Relaxed structures: Cmcm Ta3N5(110) on Pmc21 AlInN2(010) [wurtzite (10-10)]

1 cell of Ta3N5(110) on 3 of AlInN2(010), with [1-10] along [001]; the film is strained by −1.9% and −4.0% in the plane and +2.8% along its normal. The learned potential PET-MAD placed the film on the substrate, for up to three pairs of terminations. DFT then relaxed up to 6 Å on each side of the interface, with the rest of the substrate held and the rest of the film rigid, and the same atoms of each slab alone.

The interface (24 Al, 24 In, 118 N and 42 Ta atoms), relaxed in r2SCAN+rVV10:
208
Lattice="0 5.3682 0 -9.8641 0 0 0 0 60.48" pbc="T T F"
N -6.577 3.134 6.686
N -3.288 3.134 6.686
N 0 3.134 6.686
In -6.578 5.17 6.845
In -3.29 5.17 6.845
In -0.002 5.17 6.845
Al -8.22 2.661 7.469
Al -4.932 2.661 7.469
Al -1.644 2.661 7.469
N -8.222 0.783 7.708
N -4.934 0.783 7.708
N -1.646 0.783 7.708
N -8.221 3.475 9.234
N -4.933 3.475 9.234
N -1.645 3.475 9.234
Al -8.22 5.346 9.449
Al -4.932 5.346 9.449
Al -1.644 5.346 9.449
N -6.577 0.509 10.264
N -3.289 0.509 10.264
N -0.001 0.509 10.264
In -6.577 2.694 10.328
In -3.289 2.694 10.328
In -0.001 2.694 10.328
N -6.576 3.183 12.439
N -3.288 3.183 12.439
N 0 3.183 12.439
In -6.576 5.364 12.359
In -3.288 5.364 12.359
In 0 5.364 12.359
Al -8.22 2.673 13.302
Al -4.932 2.673 13.302
Al -1.644 2.673 13.302
N -8.22 0.796 13.455
N -4.932 0.796 13.455
N -1.644 0.796 13.455
N -8.22 3.481 14.998
N -4.932 3.481 14.998
N -1.644 3.481 14.998
Al -8.22 5.357 15.151
Al -4.932 5.357 15.151
Al -1.644 5.357 15.151
N -6.576 0.499 16.014
N -3.288 0.499 16.014
N 0 0.499 16.014
In -6.576 2.68 16.094
In -3.288 2.68 16.094
In 0 2.68 16.094
In -6.576 5.364 18.121
In -3.288 5.364 18.121
In 0 5.364 18.121
N -6.576 3.183 18.201
N -3.288 3.183 18.201
N 0 3.183 18.201
Al -8.22 2.673 19.064
Al -4.932 2.673 19.064
Al -1.644 2.673 19.064
N -8.22 0.796 19.217
N -4.932 0.796 19.217
N -1.644 0.796 19.217
N -8.22 3.481 20.761
N -4.932 3.481 20.761
N -1.644 3.481 20.761
Al -8.22 5.357 20.913
Al -4.932 5.357 20.913
Al -1.644 5.357 20.913
N -6.576 0.499 21.776
N -3.288 0.499 21.776
N 0 0.499 21.776
In -6.576 2.68 21.856
In -3.288 2.68 21.856
In 0 2.68 21.856
In -6.554 0.012 23.905
In -3.314 0.012 23.905
N -0.001 3.189 23.919
In -0.002 5.364 23.879
N -6.544 3.196 23.958
N -3.323 3.196 23.959
Al -8.21 2.683 24.754
Al -1.657 2.683 24.754
Al -4.934 2.691 24.886
N -8.222 0.815 24.963
N -1.646 0.815 24.964
N -4.934 0.807 25.076
N -8.231 3.521 26.393
N -1.634 3.52 26.395
N -4.934 3.52 26.636
Al -8.23 0.014 26.668
Al -1.639 0.014 26.669
Al -4.935 0.059 26.829
In 0.001 2.68 27.489
N -0.003 0.493 27.577
N -6.649 0.601 27.636
N -3.223 0.602 27.636
In -6.669 2.816 27.681
In -3.198 2.815 27.678
N -8.154 3.871 29.137
N -1.726 3.875 29.139
N -4.938 4.636 29.479
Ta -0.005 5.057 29.588
Ta -6.755 0.218 29.725
Ta -3.12 0.218 29.727
N -8.568 1.019 30.236
N -1.307 1.023 30.231
N -6.206 1.989 30.32
N -3.671 1.988 30.324
Ta -8.019 2.763 30.882
Ta -1.859 2.765 30.879
Ta -4.938 3.412 31.053
N -0.006 3.765 31.235
N -6.715 4.441 31.463
N -3.163 4.444 31.464
N -8.102 2.602 32.903
N -1.777 2.603 32.901
N -4.937 3.276 33.141
Ta -0.007 3.677 33.291
Ta -6.787 4.293 33.512
Ta -3.09 4.292 33.513
N -1.278 5.124 33.834
N -8.6 5.116 33.854
N -6.213 0.625 34.217
N -3.667 0.615 34.236
Ta -8.022 1.435 34.572
Ta -1.859 1.439 34.567
Ta -4.938 2.063 34.809
N -0.008 2.468 34.948
N -6.689 3.14 35.203
N -3.181 3.132 35.206
N -8.12 1.262 36.613
N -1.76 1.26 36.607
N -4.941 1.929 36.866
Ta -0.013 2.334 37.007
Ta -6.792 2.962 37.243
Ta -3.09 2.958 37.248
N -8.594 3.788 37.552
N -1.278 3.765 37.603
N -3.667 4.654 37.939
N -6.215 4.637 37.984
Ta -8.022 0.091 38.298
Ta -1.859 0.095 38.293
Ta -4.938 0.719 38.535
N -0.008 1.124 38.674
N -6.689 1.796 38.929
N -3.181 1.788 38.932
N -8.12 5.286 40.339
N -1.76 5.284 40.333
N -4.941 0.585 40.592
Ta -0.013 0.99 40.733
Ta -6.792 1.618 40.969
Ta -3.09 1.613 40.974
N -8.594 2.444 41.278
N -1.278 2.421 41.329
N -6.215 3.293 41.71
N -3.667 3.309 41.665
Ta -8.022 4.115 42.024
Ta -1.859 4.119 42.019
Ta -4.938 4.742 42.261
N -0.008 5.148 42.4
N -3.181 0.444 42.658
N -6.689 0.452 42.655
N -8.12 3.941 44.065
N -1.76 3.94 44.058
N -4.941 4.609 44.318
Ta -0.013 5.014 44.459
Ta -6.792 0.274 44.694
Ta -3.09 0.269 44.7
N -8.594 1.099 45.003
N -1.278 1.077 45.055
N -6.215 1.949 45.436
N -3.667 1.965 45.391
Ta -8.022 2.771 45.75
Ta -1.859 2.775 45.745
Ta -4.938 3.398 45.987
N -0.008 3.804 46.126
N -6.689 4.476 46.381
N -3.181 4.468 46.384
N -8.12 2.597 47.79
N -1.76 2.596 47.784
N -4.941 3.265 48.044
Ta -0.013 3.67 48.184
Ta -6.792 4.298 48.42
Ta -3.09 4.293 48.426
N -8.594 5.123 48.729
N -1.278 5.101 48.78
N -6.212 0.625 49.096
N -3.672 0.627 49.055
Ta -8.011 1.447 49.444
Ta -1.867 1.437 49.428
Ta -4.955 2.073 49.686
N -0.025 2.471 49.865
N -6.684 3.131 50.117
N -3.178 3.103 50.119
N -8.134 1.18 51.449
N -1.767 1.153 51.441
N -4.973 1.848 51.73
Ta -0.02 2.361 51.954
Ta -3.104 2.916 52.209
Ta -6.788 2.966 52.298
N -8.599 3.779 52.351
N -1.323 3.634 52.723
N -3.759 4.591 52.682
Ta -1.896 0.199 53.049
Ta -8.068 0.232 53.066
Ta -4.97 0.722 53.281
N -6.248 4.498 53.256
N -0.033 0.896 53.514
N -3.225 1.542 53.825
N -6.729 1.627 53.783

The strained slab of Cmcm Ta3N5(110) alone (70 N and 42 Ta atoms), relaxed in r2SCAN+rVV10:
112
Lattice="0 5.3682 0 -9.8641 0 0 0 0 38.4" pbc="T T F"
N -1.799 4.087 6.893
N -8.158 4.164 6.853
N -4.973 4.787 7.192
Ta -0.039 4.979 7.385
N -1.324 1.209 7.496
Ta -3.138 0.128 7.619
Ta -6.835 0.154 7.629
N -8.687 1.114 7.998
N -6.265 2.079 7.988
N -3.68 1.956 8.304
Ta -1.878 2.76 8.41
Ta -8.032 2.793 8.495
Ta -4.961 3.373 8.742
N -0.039 3.89 8.961
N -3.182 4.54 9.233
N -6.731 4.555 9.239
N -8.12 2.613 10.569
N -1.768 2.59 10.565
N -4.958 3.273 10.826
Ta -0.035 3.652 10.993
Ta -6.821 4.289 11.265
Ta -3.087 4.279 11.253
N -8.622 5.109 11.593
N -1.288 5.105 11.581
N -6.227 0.62 11.952
N -3.681 0.611 11.95
Ta -8.035 1.43 12.271
Ta -1.872 1.434 12.266
Ta -4.951 2.058 12.508
N -0.021 2.463 12.647
N -6.702 3.135 12.902
N -3.194 3.127 12.905
N -8.133 1.257 14.312
N -1.773 1.256 14.306
N -4.954 1.924 14.565
Ta -0.026 2.329 14.706
Ta -6.805 2.958 14.942
Ta -3.103 2.953 14.947
N -8.607 3.783 15.25
N -1.291 3.76 15.302
N -3.68 4.649 15.638
N -6.228 4.632 15.683
Ta -8.035 0.086 15.997
Ta -1.872 0.09 15.992
Ta -4.951 0.714 16.234
N -0.021 1.119 16.373
N -6.702 1.791 16.628
N -3.194 1.783 16.631
N -8.133 5.281 18.038
N -1.773 5.28 18.031
N -4.954 0.58 18.291
Ta -0.026 0.985 18.432
Ta -6.805 1.613 18.668
Ta -3.103 1.609 18.673
N -8.607 2.439 18.976
N -1.291 2.416 19.028
N -6.228 3.288 19.409
N -3.68 3.305 19.364
Ta -8.035 4.11 19.723
Ta -1.872 4.114 19.718
Ta -4.951 4.738 19.96
N -0.021 5.143 20.099
N -6.702 0.447 20.354
N -3.194 0.439 20.357
N -8.133 3.937 21.764
N -1.773 3.936 21.757
N -4.954 4.604 22.017
Ta -0.026 5.009 22.157
Ta -6.805 0.269 22.393
Ta -3.103 0.265 22.399
N -8.607 1.095 22.702
N -1.291 1.072 22.753
N -6.228 1.944 23.135
N -3.68 1.96 23.09
Ta -8.035 2.766 23.448
Ta -1.872 2.77 23.444
Ta -4.951 3.394 23.686
N -0.021 3.799 23.825
N -6.702 4.471 24.08
N -3.194 4.463 24.083
N -8.133 2.593 25.489
N -1.773 2.591 25.483
N -4.954 3.26 25.743
Ta -0.026 3.665 25.883
Ta -6.805 4.293 26.119
Ta -3.103 4.289 26.125
N -8.607 5.119 26.428
N -1.291 5.096 26.479
N -6.224 0.621 26.795
N -3.685 0.622 26.754
Ta -8.024 1.443 27.143
Ta -1.88 1.432 27.127
Ta -4.968 2.068 27.385
N -0.038 2.467 27.564
N -6.697 3.126 27.816
N -3.191 3.099 27.818
N -1.78 1.148 29.14
N -8.147 1.175 29.148
N -4.986 1.843 29.429
Ta -0.033 2.356 29.653
Ta -3.117 2.911 29.908
Ta -6.801 2.962 29.997
N -8.612 3.775 30.05
N -1.336 3.63 30.422
N -3.772 4.587 30.381
Ta -1.909 0.195 30.747
Ta -8.081 0.228 30.765
Ta -4.982 0.717 30.98
N -6.261 4.493 30.955
N -0.046 0.891 31.213
N -3.238 1.537 31.524
N -6.742 1.622 31.482
